Relaxed structures from a DFT study of these cases:
- Al on Ga's site with added H near the interface of amorphous SiO2 on amorphous InGaZnO4
- Al on Ga's site near the interface of amorphous SiO2 on amorphous InGaZnO4

They can include metastable forms and reference structures, such as a clean host or a free molecule. Learned potentials proposed many of the starting structures, and made any amorphous part.

A periodic cell (Ga20HIn20O150Si35Zn20, charge -1), relaxed in HSE06:
246
Lattice="11 0 0 0 11 0 0 0 26.3236" pbc="T T T"
O 6.857 4.555 0
Si 9.285 10.082 0.09
O 4.733 10.342 0.083
O 7.596 9.974 0.165
O 9.714 0.558 0.398
O 6.701 1.905 0.416
O 1.529 7.512 0.545
Zn 8.822 2.166 0.649
O 4.629 3.771 0.563
Zn 0.44 5.815 0.6
O 2.145 2.547 0.746
Ga 6.271 0.169 0.761
O 2.086 10.499 0.829
In 5.391 5.804 0.939
O 9.54 6.045 1.034
O 6.693 7.422 1.107
O 9.976 9.052 1.16
Zn 2.973 3.917 2.022
In 8.651 7.584 1.97
Ga 0.86 8.745 1.967
In 1.885 1.047 2.221
O 9.032 3.224 2.24
O 1.037 4.787 2.22
O 6.088 10.821 2.525
O 4.317 5.416 2.688
Zn 4.642 9.44 2.762
Ga 10.676 3.663 2.892
O 2.62 8.49 2.859
O 5.989 2.88 3.218
O 10.846 7.571 3.168
O 0.702 10.303 3.174
O 0.416 2.046 3.311
O 3.493 10.962 3.317
O 3.112 2.557 3.456
Zn 7.852 2.523 3.574
Zn 3.612 7.015 3.714
O 8.118 8.553 3.687
Ga 5.578 4.559 3.827
In 5.012 1.242 4.027
O 7.034 5.669 3.965
Zn 0.726 6.013 3.964
Zn 7.358 10.291 4.043
O 5.095 8.202 4.202
Ga 2.229 9.886 4.161
O 8.531 0.849 4.381
O 10.36 4.585 4.517
In 10.659 0.678 4.691
O 2.393 6.179 4.931
Zn 6.795 7.424 4.948
In 9.85 8.328 4.906
Ga 2.584 2.259 5.208
O 5.986 10.873 5.284
O 1.772 0.612 5.407
In 8.431 4.995 5.441
O 4.786 4.649 5.487
O 7.362 3.222 5.571
O 2.646 9.061 5.719
O 4.277 1.962 5.93
O 8.609 6.965 5.936
Zn 4.929 9.277 5.95
O 10.559 9.968 5.871
H 8 9.407 6.04
O 0.172 7.128 6.116
O 10.196 1.966 6.32
O 1.907 3.625 6.264
Zn 10.931 3.776 6.347
Ga 3.159 5.054 6.277
In 8.056 1.381 6.454
Ga 1.865 7.611 6.554
Ga 5.658 3.584 6.777
O 6.117 7.915 6.902
O 9.538 4.855 7.341
In 2.027 10.572 7.275
O 2.911 6.41 7.459
Ga 9.983 6.749 7.528
O 6.207 1.926 7.567
Ga 7.525 9.002 7.594
O 4.226 10.188 7.558
Ga 4.613 0.993 7.65
O 6.664 4.946 7.688
Zn 9.993 10.021 7.754
O 4.06 3.983 7.945
O 8.015 10.889 7.98
O 2.846 1.325 8.219
O 1.624 8.702 8.216
O 9.203 8.296 8.276
Zn 10.509 1.81 8.362
Zn 5.807 6.718 8.447
O 0.385 0.114 8.486
O 8.636 2.325 8.468
Ga 2.508 3.087 8.506
Ga 7.98 4.045 8.642
O 0.685 3.381 8.767
O 0.31 6.321 8.848
Ga 7.079 1.246 9.294
In 2.3 6.992 9.42
O 6.826 8.927 9.405
O 4.354 7.619 9.526
O 5.206 0.654 9.605
Ga 10.791 4.772 9.629
In 4.795 9.597 9.627
O 6.709 3.188 9.892
Zn 4.951 4.061 9.865
O 8.96 4.913 9.957
Zn 0.992 9.639 9.988
O 3.237 3.015 10.3
O 6.247 6.015 10.456
O 3.435 5.567 10.583
In 8.388 9.41 10.685
O 2.928 10.108 10.714
O 10.303 10.239 10.749
O 7.78 0.607 10.928
In 3.209 1.095 10.959
O 1.426 8.002 11.141
Ga 7.92 5.822 11.229
O 0.543 4.964 11.314
Ga 4.738 6.694 11.323
O 9.794 2.478 11.358
Zn 2.378 4.255 11.526
O 8.982 7.264 11.61
Ga 10.563 0.825 11.705
In 7.748 2.671 11.713
O 1.286 1.485 11.904
O 4.723 8.403 12.107
O 5.74 2.479 12.337
In 0.174 6.863 12.358
Zn 10.575 3.789 12.569
O 7.614 4.616 12.577
O 7.502 9.355 12.599
In 2.711 8.884 12.746
O 3.63 1.114 13.044
O 4.555 5.633 13.079
Zn 7.901 0.191 13.186
O 9.937 10.989 13.293
O 2.189 6.81 13.412
Si 5.149 1.502 13.518
O 2.431 4.114 13.459
Zn 8.509 7.922 13.487
Ga 5.768 9.164 13.501
O 5.95 0.082 13.59
O 10.239 5.454 13.627
O 10.397 8.347 13.659
O 1.366 10.101 13.761
In 1.878 1.959 13.928
O 8.226 2.023 13.869
In 5.986 4.176 13.887
Si 3.108 5.557 13.898
O 10.851 2.62 14.095
Si 10.815 9.851 14.088
O 6.74 7.824 14.46
O 4.099 9.207 14.521
O 5.177 2.482 14.775
Si 9.429 2.46 14.873
Si 9.745 5.366 15.162
O 9.042 3.941 15.438
O 8.68 6.573 15.438
O 6.332 5.333 15.48
O 3.399 5.598 15.489
Si 7.043 6.723 15.631
O 10.299 9.99 15.632
O 2.137 1.942 15.9
O 9.656 1.49 16.14
O 0.02 5.541 16.129
Si 4.075 9.677 16.081
O 5.366 10.62 16.285
O 2.747 10.463 16.533
O 7.875 10.693 16.595
Si 9.467 10.96 16.614
Si 3.59 5.093 17.013
Si 2.482 0.973 17.103
O 4.41 3.726 17.066
O 6.689 7.342 17.081
O 4.272 8.439 17.086
Si 6.49 0.172 17.281
O 6.321 1.776 17.438
O 2.097 4.919 17.644
Si 0.565 5.431 17.627
Si 4.957 2.508 17.942
Si 5.284 7.467 17.874
O 3.786 1.402 17.981
O 4.447 6.096 17.961
O 9.992 10.718 18.117
O 1.286 0.961 18.188
O 0.505 6.927 18.26
O 10.604 4.466 18.508
O 6.37 10.538 18.769
Si 10.949 0.668 19.003
O 10.085 2.002 19.296
O 5.722 8.052 19.331
O 5.303 3.064 19.432
O 2.526 8.047 19.589
Si 1.078 7.329 19.701
Si 10.342 3.507 19.778
Si 5.796 9.577 19.914
O 4.259 9.9 20.325
O 0.317 10.972 20.405
O 3.095 4.017 20.488
O 0.092 8.351 20.473
O 1.26 5.987 20.567
O 0.639 3.468 20.733
Si 4.675 3.82 20.689
O 9.096 4.029 20.69
O 5.271 5.316 20.888
Si 3.264 8.752 20.851
Si 1.733 4.561 21.127
Si 0.562 9.67 21.303
O 6.633 9.755 21.275
O 4.003 7.594 21.717
O 2.116 9.478 21.722
O 4.936 2.971 22.036
Si 4.992 6.372 22.076
Si 8.792 3.929 22.274
O 6.437 6.957 22.44
O 7.514 2.992 22.543
O 1.877 4.756 22.717
O 10.76 9.815 22.674
O 8.865 8.022 22.832
Si 6.694 10.338 22.799
O 6.026 0.807 22.91
O 8.502 5.395 22.94
Si 6.08 2.405 23.017
O 10.115 3.411 23.038
O 8.277 10.58 23.084
Si 7.832 6.851 23.204
O 4.343 5.548 23.337
Si 9.386 9.46 23.396
Si 2.89 5.083 23.918
O 6.051 9.341 23.868
O 5.759 2.885 24.529
Si 10.537 3.465 24.605
O 2.936 3.721 24.8
O 2.364 6.378 24.753
O 7.582 6.886 24.812
O 0.712 2.388 24.854
O 9.659 9.42 24.977
O 2.967 0.955 25.14
O 2.819 9.115 25.121
O 10.866 4.965 25.173
O 9.122 3.205 25.382
Si 2.223 2.396 25.457
In 8.685 5.288 25.698
In 6.201 8.439 25.659
Si 2.738 7.606 25.751
Si 3.138 10.514 25.929
Si 5.93 3.218 26.103
O 4.291 7.303 26.23

A periodic cell (Ga20HIn20O150Si35Zn20, net moment 1 μB), relaxed in HSE06:
246
Lattice="11 0 0 0 11 0 0 0 26.3236" pbc="T T T"
Si 9.277 10.091 0.096
O 4.68 10.327 0.117
O 7.585 9.979 0.177
O 9.72 0.563 0.407
O 6.67 1.894 0.4
O 4.604 3.764 0.527
O 1.544 7.492 0.518
Zn 8.795 2.161 0.583
Zn 0.414 5.822 0.568
Ga 6.244 0.155 0.734
O 2.106 2.511 0.68
O 2.002 10.43 0.775
In 5.391 5.804 0.911
O 9.514 6.061 1.009
O 6.652 7.46 1.114
O 9.967 9.061 1.166
Zn 2.972 3.895 1.912
In 8.608 7.613 1.93
Ga 0.896 8.757 1.894
In 1.809 1.018 2.139
O 9.027 3.198 2.193
O 1.035 4.751 2.166
O 6.06 10.843 2.526
O 4.3 5.416 2.651
Zn 4.593 9.398 2.687
Ga 10.666 3.636 2.844
O 2.658 8.495 2.839
O 6.013 2.935 3.149
O 10.912 7.524 3.077
O 0.696 10.274 3.158
O 3.463 10.961 3.201
O 0.396 2.02 3.304
O 3.08 2.54 3.35
Zn 7.843 2.503 3.509
Zn 3.621 6.996 3.67
O 8.117 8.654 3.691
In 4.949 1.297 3.796
Ga 5.572 4.593 3.793
O 7.067 5.669 3.86
Zn 0.782 5.951 3.86
Ga 2.244 9.912 4.142
Zn 7.259 10.356 4.052
O 5.12 8.185 4.194
O 8.456 0.862 4.433
O 10.358 4.574 4.464
In 10.641 0.627 4.66
Zn 6.84 7.422 4.81
In 9.928 8.241 4.771
O 2.389 6.213 4.923
Ga 2.553 2.267 5.112
O 1.819 0.578 5.363
In 8.434 5.013 5.35
O 5.749 10.9 5.358
O 4.827 4.782 5.468
O 7.279 3.26 5.614
O 4.373 2.142 5.694
O 2.688 9.067 5.704
O 8.588 7.018 5.849
O 10.48 9.897 5.785
Zn 4.878 9.094 5.97
O 0.18 7.088 6.085
O 1.911 3.643 6.157
O 10.261 1.931 6.285
Zn 10.945 3.754 6.289
Ga 3.17 5.055 6.262
In 8.132 1.527 6.478
Ga 1.892 7.572 6.464
Ga 5.62 3.591 6.731
Ga 4.758 0.776 6.949
O 6.246 7.933 6.949
O 9.498 4.818 7.247
In 2.113 10.553 7.305
O 3.014 6.469 7.422
Ga 10.041 6.623 7.485
O 4.324 10.094 7.617
O 8.216 10.585 7.565
O 6.146 1.77 7.658
O 6.61 4.919 7.723
Zn 10.369 9.653 7.696
O 3.057 1.31 7.86
O 4.032 3.994 7.88
Ga 7.566 8.759 7.892
O 1.507 8.673 8.136
Zn 10.516 1.738 8.346
O 9.269 8.142 8.265
O 8.642 2.317 8.39
Ga 2.559 2.945 8.445
Zn 5.68 6.612 8.388
O 0.427 0.058 8.503
H 8.164 10.973 8.455
Ga 7.976 4.024 8.623
O 0.719 3.278 8.73
O 0.383 6.17 8.768
In 2.288 6.981 9.381
Ga 6.442 1.485 9.535
O 4.353 7.632 9.516
Ga 10.838 4.666 9.631
O 6.884 9.129 9.562
In 4.742 9.608 9.743
Zn 4.836 4.166 9.822
O 6.604 3.297 9.933
O 8.99 4.873 9.924
O 4.954 0.604 10.101
Zn 0.965 9.67 10.083
O 3.182 2.957 10.249
O 6.303 6.116 10.45
O 7.721 0.725 10.613
O 3.492 5.553 10.572
O 2.8 10.09 10.822
In 8.349 9.681 10.921
O 10.312 10.339 10.873
In 3.179 1.09 11.146
O 1.383 7.946 11.088
Ga 7.957 5.811 11.212
O 0.548 4.936 11.32
Ga 4.787 6.718 11.336
O 9.81 2.454 11.455
Zn 2.379 4.235 11.494
O 8.986 7.255 11.676
In 7.79 2.588 11.776
Ga 10.631 0.861 11.9
O 1.316 1.581 12.064
O 4.769 8.467 12.08
In 0.141 6.87 12.35
O 5.793 2.427 12.372
O 7.652 4.573 12.544
Zn 10.58 3.812 12.619
In 2.708 8.873 12.752
O 7.587 9.496 12.82
O 4.608 5.682 13.074
O 3.647 1.142 13.195
O 2.497 4.147 13.443
O 2.224 6.826 13.385
O 9.958 0.007 13.454
Zn 8.523 7.891 13.526
Ga 5.768 9.186 13.546
Si 5.181 1.525 13.601
O 5.969 0.108 13.74
O 10.248 5.471 13.653
O 10.414 8.345 13.713
O 1.388 10.072 13.793
Zn 7.944 0.166 13.861
In 6.042 4.215 13.881
Si 3.159 5.593 13.891
O 8.274 2.07 14.009
In 1.944 2.097 14.066
O 10.892 2.688 14.173
Si 10.857 9.828 14.18
O 6.705 7.777 14.422
O 4.106 9.197 14.538
O 5.224 2.559 14.809
Si 9.499 2.529 14.989
Si 9.779 5.43 15.199
O 8.686 6.624 15.436
O 9.108 4.004 15.549
O 6.379 5.317 15.513
O 3.444 5.608 15.481
Si 7.042 6.732 15.635
O 10.364 9.976 15.736
O 2.114 2.005 16.036
O 0.067 5.662 16.126
Si 4.075 9.676 16.1
O 9.756 1.515 16.218
O 5.391 10.584 16.319
O 2.766 10.502 16.525
O 7.906 10.773 16.478
Si 9.519 10.984 16.67
Si 3.613 5.105 17.015
O 4.391 3.715 17.082
O 6.682 7.398 17.058
O 4.242 8.438 17.108
Si 2.487 0.974 17.181
Si 6.523 0.177 17.276
O 6.322 1.772 17.439
O 2.115 4.977 17.637
Si 0.593 5.513 17.631
Si 5.288 7.484 17.879
O 3.803 1.395 18.045
Si 4.966 2.514 17.965
O 4.492 6.091 17.957
O 9.93 10.741 18.2
O 1.292 0.868 18.261
O 0.541 7.001 18.273
O 10.611 4.538 18.477
O 6.492 10.513 18.75
Si 10.925 0.689 19.064
O 10.098 2.062 19.258
O 5.749 8.061 19.329
O 5.346 3.095 19.433
O 2.571 8.109 19.592
Si 10.346 3.569 19.74
Si 1.127 7.388 19.712
Si 5.864 9.585 19.906
O 4.332 9.943 20.308
O 3.108 4.029 20.442
O 0.239 0.036 20.496
O 0.146 8.404 20.495
O 9.096 4.086 20.649
O 1.313 6.032 20.555
O 0.644 3.519 20.687
Si 4.686 3.852 20.676
Si 3.31 8.822 20.849
O 5.262 5.356 20.878
Si 1.755 4.588 21.09
Si 0.592 9.72 21.342
O 6.698 9.755 21.267
O 4.018 7.651 21.729
O 2.167 9.585 21.698
O 4.928 3 22.025
Si 4.989 6.407 22.073
Si 8.79 3.965 22.232
O 6.436 6.985 22.444
O 7.508 3.034 22.494
O 1.89 4.746 22.682
O 10.822 9.789 22.739
O 8.87 8.043 22.832
Si 6.742 10.367 22.781
O 6.063 0.831 22.854
O 8.507 5.42 22.924
Si 6.089 2.427 22.98
O 10.111 3.429 22.987
O 8.325 10.607 23.074
Si 7.836 6.872 23.195
O 4.343 5.565 23.323
Si 9.411 9.469 23.406
Si 2.897 5.057 23.888
O 6.082 9.397 23.868
O 5.769 2.883 24.502
Si 10.521 3.458 24.555
O 2.938 3.675 24.746
O 2.351 6.33 24.743
O 0.69 2.369 24.785
O 7.578 6.891 24.805
O 9.642 9.416 24.992
O 2.93 0.907 25.106
O 2.82 9.079 25.075
O 10.848 4.947 25.153
O 9.098 3.191 25.321
Si 2.197 2.362 25.39
In 6.201 8.43 25.623
In 8.676 5.275 25.672
Si 2.742 7.571 25.711
Si 3.097 10.473 25.899
Si 5.913 3.213 26.075
O 4.3 7.284 26.177
O 6.846 4.545 26.311

A periodic cell (Ga20In20O150Si35Zn20), relaxed in r2SCAN:
245
Lattice="11 0 0 0 11 0 0 0 26.3236" pbc="T T T"
O 6.86 4.535 0.008
Si 9.29 10.097 0.129
O 7.597 9.98 0.193
O 4.696 10.295 0.158
O 6.68 1.888 0.421
O 9.732 0.566 0.491
O 4.607 3.76 0.55
O 1.53 7.48 0.529
Zn 8.798 2.166 0.646
Zn 0.422 5.8 0.597
O 2.103 2.529 0.697
Ga 6.262 0.152 0.77
O 1.993 10.425 0.772
In 5.411 5.802 0.933
O 9.52 6.043 1.03
O 6.656 7.471 1.172
O 9.971 9.04 1.182
Zn 2.967 3.913 1.926
Ga 0.873 8.747 1.903
In 8.628 7.589 1.995
In 1.79 1.02 2.14
O 9.012 3.219 2.24
O 1.035 4.763 2.208
O 6.074 10.827 2.555
O 4.296 5.417 2.664
Zn 4.592 9.395 2.69
O 2.628 8.483 2.843
Ga 10.657 3.655 2.888
O 6.022 2.935 3.145
O 10.868 7.516 3.109
O 0.68 10.289 3.137
O 3.455 10.951 3.182
O 3.098 2.553 3.348
O 0.419 2.052 3.352
Zn 7.845 2.5 3.57
Zn 3.601 6.995 3.675
In 4.944 1.291 3.801
Ga 5.578 4.591 3.796
O 8.12 8.649 3.751
O 7.075 5.674 3.893
Zn 0.751 5.962 3.929
Ga 2.221 9.914 4.142
Zn 7.242 10.336 4.127
O 5.115 8.174 4.174
O 8.473 0.835 4.396
O 10.342 4.573 4.518
In 10.629 0.629 4.672
In 9.932 8.263 4.843
O 2.392 6.187 4.921
Zn 6.82 7.417 4.872
Ga 2.544 2.283 5.098
O 1.839 0.588 5.336
O 5.71 10.892 5.342
In 8.405 4.996 5.427
O 4.838 4.769 5.47
O 7.295 3.197 5.613
O 4.36 2.14 5.712
O 2.692 9.041 5.685
O 10.758 9.863 5.789
O 8.59 7.016 5.9
Zn 4.833 9.08 5.958
O 0.184 7.041 6.105
O 1.901 3.63 6.186
O 10.223 1.913 6.317
Ga 3.179 5.047 6.262
Zn 10.928 3.733 6.351
In 8.08 1.402 6.517
Ga 1.881 7.577 6.507
Ga 5.62 3.552 6.727
O 6.199 7.889 6.901
Ga 4.707 0.768 6.985
O 8.22 10.411 7.119
O 9.492 4.814 7.301
In 2.026 10.531 7.263
O 3.019 6.45 7.423
Ga 10.022 6.666 7.534
O 6.128 1.75 7.65
Zn 10.08 9.872 7.637
O 4.293 10.075 7.597
O 6.637 4.911 7.673
Ga 7.525 8.837 7.779
O 3.003 1.279 7.878
O 4.038 3.974 7.869
O 1.584 8.654 8.171
O 9.23 8.179 8.296
Zn 10.453 1.73 8.393
O 8.577 2.264 8.443
Ga 2.529 2.943 8.404
Zn 5.715 6.604 8.389
O 0.363 0.049 8.474
Ga 7.976 4.017 8.628
O 0.681 3.276 8.698
O 0.377 6.182 8.79
In 2.313 6.96 9.392
Ga 6.578 1.436 9.51
O 4.378 7.616 9.502
O 6.856 9.186 9.471
Ga 10.831 4.665 9.636
In 4.733 9.614 9.718
Zn 4.833 4.115 9.819
O 6.604 3.288 9.916
O 8.986 4.863 9.94
O 5.006 0.625 10.049
Zn 0.95 9.631 9.995
O 3.16 2.966 10.21
O 6.33 6.133 10.42
O 3.519 5.525 10.566
O 7.726 0.729 10.767
In 8.366 9.651 10.81
O 2.794 10.096 10.766
O 10.332 10.321 10.834
In 3.202 1.091 11.084
O 1.401 7.958 11.078
Ga 7.97 5.837 11.212
O 0.572 4.941 11.309
Ga 4.805 6.718 11.319
O 9.827 2.493 11.399
Zn 2.391 4.216 11.492
O 9.01 7.284 11.636
Ga 10.626 0.873 11.823
In 7.789 2.648 11.78
O 1.316 1.593 12.004
O 4.768 8.481 12.045
In 0.155 6.879 12.339
O 5.763 2.487 12.378
Zn 10.61 3.813 12.604
O 7.645 4.625 12.562
In 2.706 8.903 12.723
O 7.575 9.476 12.727
O 4.604 5.707 13.067
O 3.645 1.113 13.155
O 9.954 0.035 13.394
O 2.494 4.146 13.432
O 2.211 6.841 13.381
Zn 8.525 7.921 13.492
Ga 5.771 9.201 13.507
Zn 7.949 0.188 13.65
Si 5.168 1.532 13.584
O 10.251 5.477 13.632
O 5.98 0.12 13.692
O 10.417 8.369 13.688
O 1.387 10.127 13.768
In 6.014 4.217 13.892
Si 3.148 5.603 13.88
In 1.929 2.052 14.028
O 8.254 2.083 13.968
Si 10.849 9.863 14.142
O 10.882 2.683 14.152
O 6.707 7.797 14.389
O 4.101 9.214 14.508
O 5.188 2.539 14.821
Si 9.477 2.535 14.961
Si 9.767 5.438 15.177
O 8.68 6.64 15.417
O 9.079 4.014 15.511
O 6.358 5.34 15.516
O 3.434 5.616 15.473
Si 7.033 6.757 15.614
O 10.357 10.011 15.697
O 2.12 2.05 16.008
O 0.052 5.648 16.119
Si 4.063 9.7 16.073
O 9.719 1.533 16.203
O 5.381 10.606 16.294
O 2.75 10.534 16.489
O 7.898 10.748 16.505
Si 9.503 10.994 16.651
Si 3.607 5.113 17.008
O 6.662 7.436 17.032
O 4.407 3.734 17.078
O 4.215 8.466 17.095
Si 2.485 1.009 17.153
Si 6.515 0.182 17.266
O 6.333 1.784 17.424
O 2.109 4.965 17.634
Si 0.585 5.502 17.624
Si 5.267 7.509 17.862
O 3.806 1.409 18.024
Si 4.977 2.524 17.953
O 4.475 6.113 17.951
O 1.287 0.929 18.236
O 9.949 10.75 18.176
O 0.538 6.994 18.266
O 10.604 4.534 18.486
O 6.45 10.535 18.753
Si 10.928 0.707 19.048
O 10.076 2.064 19.28
O 5.727 8.072 19.323
O 5.354 3.092 19.432
O 2.568 8.096 19.598
Si 1.115 7.384 19.709
Si 10.344 3.572 19.759
Si 5.842 9.595 19.909
O 4.31 9.95 20.326
O 3.118 4.054 20.427
O 0.269 0.04 20.471
O 0.129 8.407 20.485
O 1.288 6.032 20.569
O 0.654 3.508 20.696
Si 4.695 3.859 20.672
O 9.111 4.11 20.689
O 5.286 5.358 20.884
Si 3.301 8.811 20.86
Si 1.76 4.59 21.091
Si 0.582 9.722 21.332
O 6.681 9.749 21.277
O 4.023 7.643 21.741
O 2.151 9.56 21.716
O 4.921 3.011 22.032
Si 5.006 6.407 22.081
Si 8.796 3.966 22.27
O 7.507 3.035 22.514
O 6.455 6.99 22.452
O 1.911 4.739 22.687
O 10.799 9.82 22.722
Si 6.716 10.361 22.795
O 6.04 0.831 22.862
O 8.882 8.042 22.881
Si 6.079 2.429 22.99
O 10.117 3.418 23.019
O 8.511 5.411 23.007
O 8.299 10.607 23.103
Si 7.835 6.879 23.239
O 4.369 5.562 23.341
Si 9.409 9.488 23.426
Si 2.917 5.051 23.895
O 6.051 9.39 23.884
O 5.765 2.882 24.518
Si 10.536 3.429 24.588
O 0.712 2.339 24.794
O 2.958 3.669 24.758
O 2.363 6.321 24.755
O 7.559 6.906 24.85
O 9.677 9.465 25.011
O 2.975 0.908 25.139
O 2.835 9.068 25.09
O 10.874 4.921 25.188
Si 2.219 2.358 25.407
O 9.112 3.159 25.36
In 8.689 5.266 25.673
Si 2.742 7.561 25.73
In 6.187 8.445 25.663
Si 3.112 10.461 25.918
Si 5.917 3.206 26.093
O 4.299 7.28 26.217
